Relaxed structures from a DFT study of AlH3(NMe3) adsorbed on Ru(0001), with a full layer of H in fcc hollows

They can include metastable forms and reference structures, such as a clean host or a free molecule. Learned potentials proposed many of the starting structures, and made any amorphous part.

A slab (AlC3H28NRu64), relaxed in r2SCAN+rVV10 with the first 32 atoms held:
97
Lattice="10.788 0 0 -5.394 9.3427 0 0 0 28" pbc="T T F"
Ru 0 1.557 5
Ru 2.697 1.557 5
Ru 5.394 1.557 5
Ru 8.091 1.557 5
Ru -1.349 3.893 5
Ru 1.349 3.893 5
Ru 4.045 3.893 5
Ru 6.743 3.893 5
Ru -2.697 6.229 5
Ru 0 6.229 5
Ru 2.697 6.229 5
Ru 5.394 6.229 5
Ru -4.045 8.564 5
Ru -1.349 8.564 5
Ru 1.349 8.564 5
Ru 4.045 8.564 5
Ru 1.349 0.779 7.126
Ru 4.045 0.779 7.126
Ru 6.743 0.779 7.126
Ru 9.44 0.779 7.126
Ru 0 3.114 7.126
Ru 2.697 3.114 7.126
Ru 5.394 3.114 7.126
Ru 8.091 3.114 7.126
Ru -1.349 5.45 7.126
Ru 1.349 5.45 7.126
Ru 4.045 5.45 7.126
Ru 6.743 5.45 7.126
Ru -2.697 7.786 7.126
Ru 0 7.786 7.126
Ru 2.697 7.786 7.126
Ru 5.394 7.786 7.126
Ru 0.006 1.569 9.227
Ru 2.704 1.556 9.237
Ru 5.393 1.551 9.226
Ru 8.098 1.553 9.23
Ru -1.34 3.886 9.227
Ru 1.348 3.884 9.236
Ru 4.042 3.895 9.226
Ru 6.747 3.896 9.226
Ru -2.7 6.238 9.233
Ru 0.004 6.226 9.223
Ru 2.705 6.234 9.236
Ru 5.398 6.224 9.236
Ru -4.022 8.551 9.242
Ru -1.358 8.562 9.233
Ru 1.358 8.56 9.227
Ru 4.039 8.554 9.226
H -5.333 9.307 10.494
Ru 4.079 0.782 11.325
Ru 6.74 0.781 11.325
Ru -0.009 3.145 11.334
Ru 2.722 3.139 11.326
Ru 5.396 3.114 11.321
Ru 8.088 3.116 11.325
Ru -1.345 5.446 11.324
Ru 1.351 5.449 11.329
Ru 4.037 5.416 11.326
Ru 6.756 5.42 11.325
Ru -2.65 7.759 11.327
Ru 0.005 7.785 11.324
Ru 2.667 7.778 11.334
Ru 9.408 0.797 11.371
Ru 1.367 0.812 11.581
Ru 5.374 7.754 11.582
H 1.37 2.466 12.348
H -3.984 6.949 12.331
H 3.943 6.924 12.348
H -2.615 9.319 12.331
H 8.084 0.014 12.381
H 4.056 2.327 12.375
H 6.742 2.336 12.363
H 9.424 2.335 12.38
H -2.688 4.66 12.374
H -0.005 4.679 12.375
H 2.701 4.669 12.381
H 5.407 4.667 12.375
H -1.319 6.99 12.377
H 1.34 7.008 12.375
H 0.015 9.341 12.374
H 1.451 0.924 13.231
H 5.318 7.624 13.231
Al 10.739 0.028 13.602
H -3.279 7.094 14.422
H -2.391 8.626 14.417
H 9.655 0.655 14.588
C -3.062 7.994 14.997
N -4.317 8.722 15.277
H 2.067 1.226 15.486
H 5.362 6.945 15.494
H -2.576 7.715 15.938
C 1.392 0.591 16.061
C 5.577 7.849 16.065
H 0.471 1.136 16.265
H 4.647 8.377 16.268
H 1.875 0.313 17.004
H 6.06 7.571 17.008

A slab (AlC3H28NRu64), relaxed in r2SCAN+rVV10 with the first 32 atoms held:
97
Lattice="10.788 0 0 -5.394 9.3427 0 0 0 28" pbc="T T F"
Ru 0 1.557 5
Ru 2.697 1.557 5
Ru 5.394 1.557 5
Ru 8.091 1.557 5
Ru -1.349 3.893 5
Ru 1.349 3.893 5
Ru 4.045 3.893 5
Ru 6.743 3.893 5
Ru -2.697 6.229 5
Ru 0 6.229 5
Ru 2.697 6.229 5
Ru 5.394 6.229 5
Ru -4.045 8.564 5
Ru -1.349 8.564 5
Ru 1.349 8.564 5
Ru 4.045 8.564 5
Ru 1.349 0.779 7.126
Ru 4.045 0.779 7.126
Ru 6.743 0.779 7.126
Ru 9.44 0.779 7.126
Ru 0 3.114 7.126
Ru 2.697 3.114 7.126
Ru 5.394 3.114 7.126
Ru 8.091 3.114 7.126
Ru -1.349 5.45 7.126
Ru 1.349 5.45 7.126
Ru 4.045 5.45 7.126
Ru 6.743 5.45 7.126
Ru -2.697 7.786 7.126
Ru 0 7.786 7.126
Ru 2.697 7.786 7.126
Ru 5.394 7.786 7.126
Ru 0.005 1.553 9.229
Ru 2.701 1.554 9.217
Ru 5.403 1.563 9.237
Ru 8.099 1.558 9.231
Ru -1.345 3.893 9.228
Ru 1.355 3.892 9.226
Ru 4.06 3.892 9.222
Ru 6.742 3.899 9.238
Ru -2.699 6.228 9.244
Ru 0.002 6.227 9.212
Ru 2.708 6.234 9.223
Ru 5.399 6.227 9.249
Ru -4.042 8.556 9.243
Ru -1.352 8.56 9.21
Ru 1.363 8.563 9.237
Ru 4.053 8.555 9.235
Ru 1.372 0.803 11.328
Ru 4.042 0.769 11.319
Ru 6.755 0.777 11.327
Ru 9.429 0.793 11.322
Ru 0.004 3.11 11.333
Ru 2.68 3.085 11.313
Ru 5.403 3.104 11.349
Ru 8.101 3.093 11.32
Ru -1.31 5.446 11.323
Ru 1.319 5.443 11.307
Ru -2.634 7.816 11.305
Ru -0.007 7.787 11.314
Ru 2.705 7.786 11.349
Ru 4.046 5.439 11.394
Ru 6.751 5.415 11.485
Ru 5.374 7.808 11.488
H 0.039 0.094 12.336
H 2.656 4.648 12.307
H -2.597 4.665 12.336
H -3.941 7.072 12.273
H 1.321 7.06 12.345
H 2.702 0.025 12.368
H -1.339 2.336 12.37
H 1.355 2.332 12.384
H 4.081 2.278 12.354
H 6.744 2.349 12.392
H 0.008 4.663 12.381
H -1.315 6.987 12.363
H 0.005 9.336 12.355
H 2.711 9.322 12.394
H 4.711 4.331 12.527
H 3.416 6.574 12.523
H 6.692 5.149 13.145
H 5.112 7.892 13.149
Al 5.274 6.159 13.591
H -2.397 6.863 14.299
H -3.247 8.417 14.293
H 4.267 5.6 14.696
C -3.036 7.525 14.88
N 6.49 6.835 15.204
H 7.444 4.971 15.426
H 5.434 8.643 15.416
H -2.518 7.812 15.803
C 6.8 5.633 16.006
C 5.641 7.745 15.999
H 5.874 5.114 16.249
H 4.703 7.246 16.237
H 7.317 5.922 16.927
H -4.632 8.026 16.923

A slab (AlC3H28NRu64), relaxed in r2SCAN+rVV10 with the first 32 atoms held:
97
Lattice="10.788 0 0 -5.394 9.3427 0 0 0 28" pbc="T T F"
Ru 0 1.557 5
Ru 2.697 1.557 5
Ru 5.394 1.557 5
Ru 8.091 1.557 5
Ru -1.349 3.893 5
Ru 1.349 3.893 5
Ru 4.045 3.893 5
Ru 6.743 3.893 5
Ru -2.697 6.229 5
Ru 0 6.229 5
Ru 2.697 6.229 5
Ru 5.394 6.229 5
Ru -4.045 8.564 5
Ru -1.349 8.564 5
Ru 1.349 8.564 5
Ru 4.045 8.564 5
Ru 1.349 0.779 7.126
Ru 4.045 0.779 7.126
Ru 6.743 0.779 7.126
Ru 9.44 0.779 7.126
Ru 0 3.114 7.126
Ru 2.697 3.114 7.126
Ru 5.394 3.114 7.126
Ru 8.091 3.114 7.126
Ru -1.349 5.45 7.126
Ru 1.349 5.45 7.126
Ru 4.045 5.45 7.126
Ru 6.743 5.45 7.126
Ru -2.697 7.786 7.126
Ru 0 7.786 7.126
Ru 2.697 7.786 7.126
Ru 5.394 7.786 7.126
Ru 0.004 1.557 9.225
Ru 2.703 1.556 9.229
Ru 5.398 1.556 9.232
Ru 8.094 1.559 9.232
Ru -1.346 3.897 9.242
Ru 1.35 3.893 9.232
Ru 4.05 3.888 9.229
Ru 6.754 3.895 9.234
Ru -2.689 6.222 9.24
Ru -0.003 6.222 9.239
Ru 2.697 6.225 9.228
Ru 5.404 6.225 9.232
Ru -4.041 8.56 9.225
Ru -1.344 8.556 9.228
Ru 1.35 8.562 9.229
Ru 4.048 8.561 9.225
Ru 1.352 0.776 11.326
Ru 4.055 0.779 11.332
Ru 6.75 0.779 11.337
Ru 9.447 0.772 11.328
Ru 0.02 3.085 11.324
Ru 2.709 3.11 11.335
Ru 5.398 3.108 11.334
Ru 8.088 3.085 11.335
Ru 1.383 5.446 11.325
Ru 4.055 5.449 11.329
Ru 6.724 5.448 11.332
Ru -2.709 7.81 11.326
Ru 0.025 7.809 11.328
Ru 2.704 7.785 11.328
Ru 5.4 7.787 11.331
Ru -1.332 5.452 11.581
H 0.115 4.576 12.334
H -1.367 7.154 12.321
H 2.697 0.001 12.371
H -1.33 2.319 12.365
H 1.364 2.325 12.373
H 4.053 2.33 12.374
H 6.745 2.321 12.379
H 8.012 4.607 12.354
H 2.713 4.667 12.376
H 5.38 4.668 12.371
H -4.044 7.032 12.364
H 1.349 7.003 12.374
H 4.061 7.01 12.368
H 0.016 9.34 12.379
H 2.716 9.336 12.37
H 5.396 9.332 12.37
H -0.992 5.658 13.178
Al -2.174 4.979 14.281
H -0.45 7.616 14.412
H 0.89 5.658 14.485
H -1.918 3.477 14.725
H 7.29 5.771 14.652
C -0.886 7.386 15.385
H -1.912 7.754 15.409
C 0.49 5.397 15.465
H 0.472 4.312 15.565
N -0.887 5.921 15.593
H 1.131 5.831 16.24
H -0.297 7.876 16.166
C -1.41 5.615 16.94
H -2.427 5.997 17.023
H -1.418 4.535 17.083
H -0.779 6.082 17.703

A slab (H16Ru64), relaxed in r2SCAN+rVV10 with the first 32 atoms held:
80
Lattice="10.788 0 0 -5.394 9.3427 0 0 0 24" pbc="T T F"
Ru 0 1.557 5
Ru 2.697 1.557 5
Ru 5.394 1.557 5
Ru 8.091 1.557 5
Ru -1.349 3.893 5
Ru 1.349 3.893 5
Ru 4.045 3.893 5
Ru 6.743 3.893 5
Ru -2.697 6.229 5
Ru 0 6.229 5
Ru 2.697 6.229 5
Ru 5.394 6.229 5
Ru -4.045 8.564 5
Ru -1.349 8.564 5
Ru 1.349 8.564 5
Ru 4.045 8.564 5
Ru 1.349 0.779 7.126
Ru 4.045 0.779 7.126
Ru 6.743 0.779 7.126
Ru 9.44 0.779 7.126
Ru 0 3.114 7.126
Ru 2.697 3.114 7.126
Ru 5.394 3.114 7.126
Ru 8.091 3.114 7.126
Ru -1.349 5.45 7.126
Ru 1.349 5.45 7.126
Ru 4.045 5.45 7.126
Ru 6.743 5.45 7.126
Ru -2.697 7.786 7.126
Ru 0 7.786 7.126
Ru 2.697 7.786 7.126
Ru 5.394 7.786 7.126
Ru 0.005 1.581 9.215
Ru 2.704 1.555 9.239
Ru 5.398 1.556 9.238
Ru 8.091 1.557 9.239
Ru -1.341 3.891 9.237
Ru 1.349 3.892 9.238
Ru 4.05 3.89 9.237
Ru 6.745 3.89 9.238
Ru -2.691 6.229 9.237
Ru 0.006 6.225 9.227
Ru 2.698 6.229 9.238
Ru 5.4 6.224 9.238
Ru -4.018 8.549 9.214
Ru 4.027 8.549 9.215
Ru -1.346 8.559 9.237
Ru 1.354 8.559 9.237
H 10.786 0.001 10.512
Ru 1.409 0.803 11.343
Ru 4.046 0.782 11.339
Ru 6.755 0.781 11.34
Ru 9.393 0.806 11.343
Ru 2.707 3.103 11.34
Ru 5.399 3.112 11.344
Ru 8.095 3.103 11.34
Ru -1.337 5.447 11.336
Ru 1.351 5.449 11.339
Ru 4.06 5.447 11.34
Ru 6.74 5.448 11.339
Ru 5.403 7.721 11.343
Ru 0.008 7.778 11.336
Ru 0.008 3.105 11.351
Ru -2.692 7.783 11.354
Ru 2.709 7.783 11.352
H -1.325 2.328 12.4
H 1.342 2.328 12.401
H 4.059 2.332 12.383
H 6.748 2.333 12.382
H -2.685 4.669 12.363
H 0.009 4.663 12.377
H 2.703 4.668 12.364
H 5.404 4.661 12.383
H -4.029 7.018 12.401
H -1.343 7.004 12.378
H 1.361 7.004 12.377
H 4.049 7.018 12.401
H -2.697 9.324 12.401
H 0.008 9.334 12.363
H 2.716 9.326 12.4

A slab (AlC3H28NRu64), relaxed in rev-vdW-DF2 with the first 32 atoms held:
97
Lattice="10.8452 0 0 -5.4226 9.3922 0 0 0 28.1484" pbc="T T F"
Ru 0 1.565 5.027
Ru 2.711 1.565 5.027
Ru 5.423 1.565 5.027
Ru 8.134 1.565 5.027
Ru -1.356 3.914 5.027
Ru 1.356 3.914 5.027
Ru 4.066 3.914 5.027
Ru 6.779 3.914 5.027
Ru -2.711 6.262 5.027
Ru 0 6.262 5.027
Ru 2.711 6.262 5.027
Ru 5.423 6.262 5.027
Ru -4.066 8.609 5.027
Ru -1.356 8.609 5.027
Ru 1.356 8.609 5.027
Ru 4.066 8.609 5.027
Ru 1.356 0.783 7.164
Ru 4.066 0.783 7.164
Ru 6.779 0.783 7.164
Ru 9.49 0.783 7.164
Ru 0 3.131 7.164
Ru 2.711 3.131 7.164
Ru 5.423 3.131 7.164
Ru 8.134 3.131 7.164
Ru -1.356 5.479 7.164
Ru 1.356 5.479 7.164
Ru 4.066 5.479 7.164
Ru 6.779 5.479 7.164
Ru -2.711 7.827 7.164
Ru 0 7.827 7.164
Ru 2.711 7.827 7.164
Ru 5.423 7.827 7.164
Ru 0.006 1.578 9.274
Ru 2.718 1.564 9.287
Ru 5.422 1.56 9.274
Ru 8.141 1.561 9.278
Ru -1.347 3.907 9.276
Ru 1.356 3.905 9.283
Ru 4.065 3.915 9.275
Ru 6.783 3.916 9.274
Ru -2.713 6.27 9.28
Ru 0.005 6.259 9.272
Ru 2.719 6.266 9.283
Ru 5.427 6.257 9.287
Ru -4.043 8.596 9.29
Ru -1.364 8.607 9.28
Ru 1.365 8.606 9.276
Ru 4.059 8.598 9.274
H -5.357 9.355 10.55
Ru 4.099 0.785 11.385
Ru 6.776 0.785 11.384
Ru 9.457 0.802 11.427
Ru 5.425 3.13 11.381
Ru 8.131 3.132 11.384
Ru -0.007 3.16 11.394
Ru 2.734 3.154 11.387
Ru 4.058 5.448 11.387
Ru -1.352 5.474 11.383
Ru 1.358 5.477 11.389
Ru 6.793 5.45 11.385
Ru -2.665 7.8 11.386
Ru 0.006 7.826 11.383
Ru 2.683 7.819 11.394
Ru 1.376 0.816 11.626
Ru 5.404 7.793 11.626
H 8.128 0.011 12.448
H 4.075 2.34 12.442
H 6.779 2.348 12.432
H 9.477 2.348 12.448
H 1.376 2.486 12.422
H -2.701 4.684 12.442
H -0.006 4.705 12.443
H 2.716 4.694 12.449
H 5.434 4.694 12.442
H -3.997 6.985 12.403
H -1.326 7.027 12.444
H 1.346 7.045 12.443
H 3.957 6.958 12.422
H -2.625 9.362 12.403
H 0.016 9.39 12.442
H 1.454 0.925 13.297
H 5.349 7.671 13.297
Al 10.792 0.031 13.667
H -3.291 7.129 14.508
H -2.397 8.672 14.505
H 9.709 0.657 14.665
C -3.074 8.035 15.088
N -4.333 8.765 15.369
H 2.086 1.228 15.574
H 5.398 6.977 15.579
H -2.582 7.752 16.035
C 1.401 0.592 16.151
C 5.61 7.889 16.154
H 0.473 1.145 16.346
H 4.67 8.42 16.351
H 1.88 0.32 17.107
H 6.086 7.611 17.11

A slab (AlC3H28NRu64), relaxed in vdW-DF2 with the first 32 atoms held:
97
Lattice="11.1785 0 0 -5.5893 9.6809 0 0 0 29.0136" pbc="T T F"
Ru 0 1.613 5.181
Ru 2.795 1.613 5.181
Ru 5.589 1.613 5.181
Ru 8.384 1.613 5.181
Ru -1.398 4.034 5.181
Ru 1.398 4.034 5.181
Ru 4.191 4.034 5.181
Ru 6.987 4.034 5.181
Ru -2.795 6.455 5.181
Ru 0 6.455 5.181
Ru 2.795 6.455 5.181
Ru 5.589 6.455 5.181
Ru -4.191 8.874 5.181
Ru -1.398 8.874 5.181
Ru 1.398 8.874 5.181
Ru 4.191 8.874 5.181
Ru 1.398 0.807 7.384
Ru 4.191 0.807 7.384
Ru 6.987 0.807 7.384
Ru 9.782 0.807 7.384
Ru 0 3.227 7.384
Ru 2.795 3.227 7.384
Ru 5.589 3.227 7.384
Ru 8.384 3.227 7.384
Ru -1.398 5.647 7.384
Ru 1.398 5.647 7.384
Ru 4.191 5.647 7.384
Ru 6.987 5.647 7.384
Ru -2.795 8.068 7.384
Ru 0 8.068 7.384
Ru 2.795 8.068 7.384
Ru 5.589 8.068 7.384
Ru 0.009 1.622 9.557
Ru 2.798 1.611 9.574
Ru 5.59 1.607 9.556
Ru 8.395 1.607 9.569
Ru -1.388 4.028 9.559
Ru 1.399 4.024 9.566
Ru 4.19 4.035 9.559
Ru 6.993 4.037 9.556
Ru -2.798 6.463 9.565
Ru 0.005 6.451 9.556
Ru 2.804 6.458 9.567
Ru 5.593 6.453 9.574
Ru -4.171 8.863 9.572
Ru -1.407 8.873 9.565
Ru 1.408 8.87 9.56
Ru 4.189 8.863 9.557
H -5.461 9.606 10.992
Ru 4.231 0.812 11.733
Ru 6.982 0.808 11.734
Ru 5.591 3.226 11.729
Ru 8.381 3.231 11.734
Ru -0.014 3.26 11.736
Ru 2.824 3.256 11.733
Ru -1.396 5.644 11.734
Ru 1.401 5.646 11.737
Ru 4.182 5.608 11.733
Ru 7.001 5.612 11.733
Ru -2.741 8.037 11.729
Ru 0.004 8.069 11.734
Ru 2.76 8.063 11.736
Ru 9.754 0.823 11.77
Ru 1.408 0.847 12.048
Ru 5.561 8.039 12.05
H 1.419 2.563 12.739
H -4.125 7.197 12.727
H 4.08 7.171 12.74
H -2.706 9.656 12.726
H 8.368 0.013 12.768
H 4.204 2.415 12.771
H 6.986 2.421 12.758
H 9.763 2.428 12.768
H -2.783 4.832 12.777
H 2.79 4.844 12.781
H 5.601 4.834 12.77
H -0.007 4.853 12.77
H -1.366 7.243 12.779
H 1.383 7.26 12.77
H 0.014 9.675 12.777
H 1.429 0.943 13.752
H 5.489 7.976 13.756
Al -5.562 9.668 14.158
H -3.361 7.374 14.977
H -2.473 8.906 14.966
H 10.104 0.627 15.094
C -3.128 8.267 15.553
N -4.399 9.006 15.872
H 2.189 1.19 16.085
H 5.658 7.215 16.11
H -2.621 7.979 16.481
C 1.528 0.552 16.672
C 5.888 8.111 16.686
H 0.613 1.094 16.902
H 4.963 8.638 16.916
H 2.033 0.269 17.602
H 6.389 7.823 17.616
